Relaxed structures: R-3c InF3(0001) on R-3c GaF3(10-11)

2 cells of InF3(0001) on 2 of GaF3(10-11), with [11-20] along [1-10-1]; the film is strained by +4.8% and −5.0% in the plane and +0.7% along its normal. The learned potential PET-MAD placed the film on the substrate, for up to three pairs of terminations. DFT then relaxed up to 6 Å on each side of the interface, with the rest of the substrate held and the rest of the film rigid, and the same atoms of each slab alone.

The interface (108 F, 20 Ga and 16 In atoms), relaxed in r2SCAN+rVV10:
144
Lattice="2.4146 4.6111 0 -7.2437 4.6111 0 0 0 53.76" pbc="T T F"
F 0.577 1.336 6.858
Ga -0.072 1.169 8.425
F -4.763 3.894 8.468
F 0.918 4.688 8.564
F -0.718 2.734 9.081
F -1.549 5.197 9.69
F -6.376 5.26 9.88
Ga -4.727 4.195 10.177
Ga -0.146 4.242 10.157
F -3.267 3.163 10.63
F 1.448 3.202 10.626
F 0.689 5.649 11.139
F -4.145 5.708 11.055
F -3.293 8.05 11.567
F -0.871 3.473 11.723
Ga -2.409 2.486 12.148
Ga -4.856 7.12 12.123
F -6.334 6.062 12.592
F -1.524 6.102 12.605
F -3.083 3.969 13.129
F 1.774 3.966 13.125
F -1.536 1.827 13.669
F -3.95 6.438 13.669
Ga 0 0.818 14.123
Ga -2.415 5.429 14.123
F -5.708 4.42 14.577
F -0.879 4.42 14.577
F 0.657 2.287 15.12
F -1.757 6.898 15.12
F -3.293 4.765 15.662
F 1.536 4.765 15.662
Ga -4.829 3.756 16.116
Ga 0 3.756 16.116
F -1.536 2.747 16.57
F -3.95 7.358 16.57
F -5.487 5.225 17.113
F -0.657 5.225 17.113
F -3.95 3.091 17.655
F 0.879 3.091 17.655
Ga -2.415 2.082 18.109
Ga -4.829 6.694 18.109
F -0.879 1.074 18.563
F -3.293 5.685 18.563
F -1.757 3.551 19.106
F -4.172 8.162 19.106
F -5.708 6.029 19.649
F -0.879 6.029 19.649
Ga 0 0.409 20.103
Ga -2.415 5.02 20.103
F -3.95 4.011 20.556
F 0.879 4.011 20.556
F -0.657 1.878 21.099
F -3.072 6.489 21.099
F -6.365 4.356 21.642
F -1.536 4.356 21.642
Ga -4.829 3.347 22.096
Ga 0 3.347 22.096
F -3.316 2.328 22.591
F -5.729 6.939 22.578
F -4.173 4.819 23.076
F 0.63 4.819 23.097
F -0.88 2.686 23.624
F -3.304 7.289 23.618
Ga -2.401 1.685 24.118
Ga -4.825 6.277 24.084
F -6.279 5.181 24.615
F -1.469 5.261 24.672
F -3.062 3.16 25.098
F -5.477 7.733 25.105
F -1.435 1.034 25.589
F -3.915 5.652 25.596
Ga -2.453 4.63 26.15
Ga -4.794 9.168 26.126
F -1.118 3.482 26.76
F -3.528 7.956 26.884
F -6.461 5.97 27.126
F -1.769 6.069 27.228
F -3.571 4.098 27.566
F 1.371 4.167 27.589
Ga -2.397 7.484 28.342
In 0.007 2.823 28.372
F -5.703 4.222 29.36
F -0.96 4.321 29.432
F -3.254 6.14 29.368
F -0.855 1.35 29.525
F -3.453 2.867 29.666
F 1.481 2.836 29.821
In -2.613 4.544 30.632
In -4.863 9.08 30.736
F -4.29 4.718 31.811
F -1.896 3.071 31.936
F 0.678 4.652 31.926
F -1.808 5.943 31.941
F 0.608 1.388 31.982
F -4.127 7.648 32.03
In -0.13 6.13 33.15
In -4.962 6.141 33.183
F -0.889 1.613 34.4
F -3.307 3.025 34.411
F 1.523 3.025 34.411
F -5.646 4.626 34.405
F -0.817 4.626 34.405
F -3.303 6.224 34.4
In -0.128 3.088 35.651
In -2.543 7.699 35.651
F 0.567 1.554 36.896
F -1.778 3.149 36.891
F -4.189 4.567 36.897
F 0.64 4.567 36.897
F -1.848 6.165 36.896
F -4.192 7.76 36.891
In -2.54 4.628 38.138
In 2.289 4.628 38.138
F -0.892 1.488 39.388
F -3.231 3.089 39.381
F 1.598 3.089 39.381
F -5.718 4.687 39.377
F -0.889 4.687 39.377
F -3.307 6.099 39.388
In -4.957 6.162 40.627
In -0.128 6.162 40.627
F 0.637 1.612 41.867
F -1.775 3.03 41.873
F -4.263 4.628 41.872
F 0.567 4.628 41.872
F -1.778 6.223 41.867
F -4.189 7.641 41.873
In -0.106 3.138 43.131
In -2.542 7.701 43.076
F -1.07 1.669 44.215
F -5.585 7.759 44.238
F -3.342 3.254 44.399
F -0.827 4.665 44.393
F -3.265 6.218 44.402
F -5.692 4.471 44.468
In -3.414 4.744 45.928
In 0.195 5.809 45.901
In -4.562 8.304 46.011
F -0.155 1.041 46.547
F 0.63 3.856 46.569
F -2.324 3.086 46.726
F -1.728 5.676 46.709
F -4.467 6.391 46.747
F -5.042 3.813 46.855

The strained slab of R-3c InF3(0001) alone (48 F and 16 In atoms), relaxed in r2SCAN+rVV10:
64
Lattice="2.4146 4.6111 0 -7.2437 4.6111 0 0 0 30.72" pbc="T T F"
F -4.853 5.391 6.655
F -0.346 1.517 6.785
F 1.482 3.526 6.839
F -3.037 7.437 6.81
F -0.891 5.325 6.893
F -2.523 3.517 7.043
In -2.92 5.505 7.488
In -0.441 3.4 7.628
In -6.497 4.491 7.59
F -4.212 4.779 9.049
F 0.696 1.411 9.088
F 0.585 4.603 9.1
F -1.886 6.093 9.243
F -4.222 7.682 9.162
F -1.548 2.969 9.343
In -0.145 6.109 10.376
In -4.953 6.162 10.428
F -0.889 1.61 11.636
F -3.307 3.023 11.648
F 1.522 3.023 11.648
F -5.646 4.623 11.641
F -0.817 4.623 11.641
F -3.303 6.221 11.636
In -0.128 3.086 12.887
In -2.543 7.697 12.887
F 0.567 1.552 14.132
F -1.778 3.147 14.127
F -4.189 4.565 14.133
F 0.64 4.565 14.133
F -1.848 6.163 14.132
F -4.192 7.758 14.127
In -2.54 4.625 15.374
In 2.289 4.625 15.374
F -0.892 1.486 16.624
F -3.232 3.086 16.617
F 1.598 3.086 16.617
F -5.718 4.684 16.613
F -0.889 4.684 16.613
F -3.307 6.097 16.624
In -4.957 6.16 17.863
In -0.128 6.16 17.863
F 0.637 1.61 19.104
F -1.775 3.028 19.109
F -4.263 4.626 19.108
F 0.567 4.626 19.108
F -1.778 6.221 19.104
F -4.189 7.639 19.109
In -2.542 7.699 20.312
In -0.106 3.136 20.367
F -1.07 1.667 21.451
F -5.585 7.757 21.474
F -3.342 3.252 21.635
F -0.827 4.663 21.629
F -3.265 6.216 21.639
F -5.692 4.469 21.704
In 0.194 5.807 23.137
In -3.414 4.742 23.164
In -4.563 8.302 23.247
F -0.155 1.039 23.784
F 0.63 3.854 23.805
F -1.728 5.674 23.945
F -2.324 3.084 23.962
F -4.467 6.389 23.983
F -5.042 3.81 24.091

The interface (108 F, 20 Ga and 16 In atoms), relaxed in r2SCAN+rVV10:
144
Lattice="2.4146 4.6111 0 -7.2437 4.6111 0 0 0 53.76" pbc="T T F"
F 0.557 1.315 6.775
Ga -0.073 1.163 8.357
F -4.769 3.882 8.408
F 0.905 4.684 8.5
F -0.71 2.729 9.01
F -1.553 5.184 9.619
F -6.375 5.256 9.81
Ga -4.731 4.183 10.113
Ga -0.149 4.237 10.096
F -3.261 3.159 10.56
F 1.447 3.191 10.56
F -4.144 5.695 10.993
F 0.686 5.653 11.073
F -3.297 8.045 11.506
F -0.868 3.466 11.669
Ga -2.409 2.484 12.088
Ga -4.859 7.112 12.061
F -6.335 6.051 12.529
F -1.531 6.1 12.539
F -3.074 3.972 13.065
F 1.781 3.962 13.064
F -1.536 1.827 13.611
F -3.95 6.438 13.611
Ga 0 0.818 14.065
Ga -2.415 5.429 14.065
F -5.708 4.42 14.519
F -0.879 4.42 14.519
F 0.657 2.287 15.062
F -1.757 6.898 15.062
F -3.293 4.765 15.605
F 1.536 4.765 15.605
Ga -4.829 3.756 16.058
Ga 0 3.756 16.058
F -1.536 2.747 16.512
F -3.95 7.358 16.512
F -5.487 5.225 17.055
F -0.657 5.225 17.055
F -3.95 3.091 17.598
F 0.879 3.091 17.598
Ga -2.415 2.082 18.052
Ga -4.829 6.694 18.052
F -0.879 1.074 18.506
F -3.293 5.685 18.506
F -1.757 3.551 19.048
F -4.172 8.162 19.048
F -5.708 6.029 19.591
F -0.879 6.029 19.591
Ga 0 0.409 20.045
Ga -2.415 5.02 20.045
F -3.95 4.011 20.499
F 0.879 4.011 20.499
F -0.657 1.878 21.042
F -3.072 6.489 21.042
F -6.365 4.356 21.584
F -1.536 4.356 21.584
Ga -4.829 3.347 22.038
Ga 0 3.347 22.038
F -3.313 2.328 22.512
F -5.715 6.962 22.512
F -4.185 4.826 23.025
F 0.629 4.814 23.041
F -0.893 2.673 23.558
F -3.287 7.288 23.572
Ga -2.425 1.667 24.043
Ga -4.82 6.3 24.031
F -6.333 5.274 24.492
F -1.529 5.277 24.565
F -3.073 3.138 25.029
F -5.417 7.776 25.051
F -1.496 1.04 25.553
F -3.989 5.601 25.572
Ga -7.188 4.651 26.035
Ga -2.481 4.597 26.059
F -0.963 3.667 26.621
F -3.326 8.243 26.719
F 0.7 1.512 27.015
F -1.949 6.067 27.112
F -3.35 3.846 27.562
F 1.56 4.14 27.556
Ga -2.437 7.513 28.23
In 0.028 2.99 28.309
F -4.12 6.942 28.936
F -1.738 2.768 29.361
F -4.827 4.251 29.533
F -1.766 6.34 29.58
F 0.577 1.613 29.747
F 0.41 4.465 29.719
In -4.846 6 30.674
In -0.109 6.112 30.811
F -5.399 7.646 31.843
F -3.176 5.909 31.871
F -3.239 3.041 31.985
F -0.891 1.4 32.077
F -0.816 4.619 32.096
F -5.601 4.716 32.128
In 2.334 4.49 33.242
In -2.502 4.492 33.265
F 0.602 1.39 34.493
F -1.737 2.99 34.499
F -4.155 4.403 34.488
F 0.674 4.403 34.488
F -1.812 6.001 34.493
F -4.152 7.601 34.499
In -0.086 2.927 35.739
In -2.501 7.538 35.739
F -0.855 1.448 36.985
F -3.266 2.866 36.979
F -5.61 4.462 36.984
F -0.781 4.462 36.984
F -3.269 6.059 36.985
F -5.681 7.477 36.979
In -4.918 5.999 38.227
In -0.089 5.999 38.227
F 0.674 1.329 39.465
F -1.812 2.927 39.469
F -4.152 4.527 39.476
F 0.678 4.527 39.476
F -1.74 5.94 39.465
F -4.227 7.538 39.469
In -2.501 4.464 40.715
In 2.328 4.464 40.715
F -0.781 1.388 41.961
F -3.269 2.985 41.961
F 1.56 2.985 41.961
F -5.681 4.403 41.956
F -0.851 4.403 41.956
F -3.196 5.999 41.961
In -0.109 2.878 43.219
In -2.502 7.537 43.164
F -1.873 2.867 44.326
F 0.856 4.346 44.303
F 0.613 1.35 44.481
F -4.193 4.409 44.491
F -4.116 7.372 44.487
F -1.766 6.156 44.556
In 2.006 4.818 45.989
In -4.044 5.882 46.016
In -2.896 2.323 46.099
F -0.059 4.974 46.636
F -0.845 2.159 46.657
F -2.991 4.236 46.835
F -5.73 4.95 46.797
F -5.134 7.54 46.814
F -2.417 6.814 46.943

The interface (108 F, 20 Ga and 16 In atoms), relaxed in r2SCAN+rVV10:
144
Lattice="2.4146 4.6111 0 -7.2437 4.6111 0 0 0 53.76" pbc="T T F"
F -6.518 5.221 6.639
Ga -6.765 5.318 8.342
F 1.21 4.603 8.671
F -0.13 2.316 9.059
F -5.05 5.684 9.131
F -3.628 8.217 9.183
F -1.46 4.764 9.347
Ga -0.014 4.04 10.025
Ga -4.77 4.268 10.335
F -3.421 3.079 10.575
F 1.513 3.172 10.79
F 0.549 5.571 11.122
F -4.062 5.66 11.36
F -0.924 3.378 11.587
F -3.336 8.213 11.785
Ga -2.404 2.425 12.152
Ga -4.843 7.14 12.264
F -6.355 6.064 12.672
F -1.547 6.142 12.681
F -3.001 3.947 13.14
F 1.722 3.971 13.247
F -1.536 1.827 13.748
F -3.95 6.438 13.748
Ga 0 0.818 14.202
Ga -2.415 5.429 14.202
F -5.708 4.42 14.656
F -0.879 4.42 14.656
F 0.657 2.287 15.199
F -1.757 6.898 15.199
F -3.293 4.765 15.741
F 1.536 4.765 15.741
Ga -4.829 3.756 16.195
Ga 0 3.756 16.195
F -1.536 2.747 16.649
F -3.95 7.358 16.649
F -5.487 5.225 17.192
F -0.657 5.225 17.192
F -3.95 3.091 17.735
F 0.879 3.091 17.735
Ga -2.415 2.082 18.189
Ga -4.829 6.694 18.189
F -0.879 1.074 18.642
F -3.293 5.685 18.642
F -1.757 3.551 19.185
F -4.172 8.162 19.185
F -5.708 6.029 19.728
F -0.879 6.029 19.728
Ga 0 0.409 20.182
Ga -2.415 5.02 20.182
F -3.95 4.011 20.636
F 0.879 4.011 20.636
F -0.657 1.878 21.178
F -3.072 6.489 21.178
F -6.365 4.356 21.721
F -1.536 4.356 21.721
Ga -4.829 3.347 22.175
Ga 0 3.347 22.175
F -5.712 6.963 22.646
F -3.311 2.333 22.651
F -4.188 4.824 23.164
F 0.629 4.813 23.178
F -0.892 2.676 23.699
F -3.287 7.287 23.71
Ga -2.423 1.667 24.184
Ga -4.821 6.3 24.169
F -6.334 5.273 24.629
F -1.532 5.282 24.702
F -3.075 3.139 25.164
F -5.415 7.776 25.186
F -1.49 1.042 25.688
F -3.984 5.601 25.705
Ga -2.479 4.595 26.2
Ga -7.187 4.65 26.175
F -0.962 3.667 26.765
F -3.328 8.242 26.863
F 0.697 1.514 27.152
F -1.954 6.066 27.251
F -3.352 3.847 27.7
F 1.556 4.136 27.692
Ga -2.437 7.513 28.376
In 0.025 2.988 28.455
F -4.12 6.949 29.081
F -1.744 2.768 29.501
F -4.822 4.255 29.671
F -1.762 6.341 29.722
F 0.582 1.611 29.89
F 0.412 4.466 29.857
In -4.842 6.001 30.819
In -0.108 6.11 30.957
F -3.171 5.91 32.013
F -5.4 7.648 31.983
F -3.237 3.043 32.127
F -0.885 1.402 32.216
F -0.817 4.614 32.236
F -5.599 4.717 32.271
In -2.5 4.494 33.411
In 2.335 4.492 33.386
F 0.603 1.392 34.635
F -1.736 2.992 34.642
F -4.154 4.405 34.631
F 0.675 4.405 34.631
F -1.811 6.003 34.635
F -4.151 7.604 34.642
In -0.086 2.929 35.881
In -2.5 7.54 35.881
F -0.854 1.45 37.127
F -3.265 2.868 37.121
F -5.61 4.464 37.127
F -0.781 4.464 37.127
F -3.268 6.061 37.127
F -5.68 7.48 37.121
In -4.918 6.001 38.369
In -0.089 6.001 38.369
F 0.675 1.331 39.607
F -1.811 2.929 39.612
F -4.151 4.529 39.618
F 0.678 4.529 39.618
F -1.74 5.942 39.607
F -4.226 7.54 39.612
In -2.5 4.466 40.858
In 2.329 4.466 40.858
F -0.78 1.39 42.103
F -3.268 2.987 42.104
F 1.561 2.988 42.104
F -5.68 4.405 42.098
F -0.851 4.405 42.098
F -3.195 6.001 42.103
In -2.501 7.539 43.306
In -0.108 2.88 43.362
F 0.856 4.348 44.446
F -1.872 2.869 44.469
F 0.614 1.352 44.624
F -4.192 4.411 44.633
F -4.116 7.374 44.63
F -1.765 6.158 44.699
In 2.006 4.82 46.132
In -2.895 2.325 46.242
In -4.044 5.884 46.158
F -0.844 2.162 46.799
F -0.058 4.976 46.778
F -5.73 4.952 46.94
F -2.991 4.238 46.978
F -5.134 7.543 46.957
F -2.416 6.816 47.085
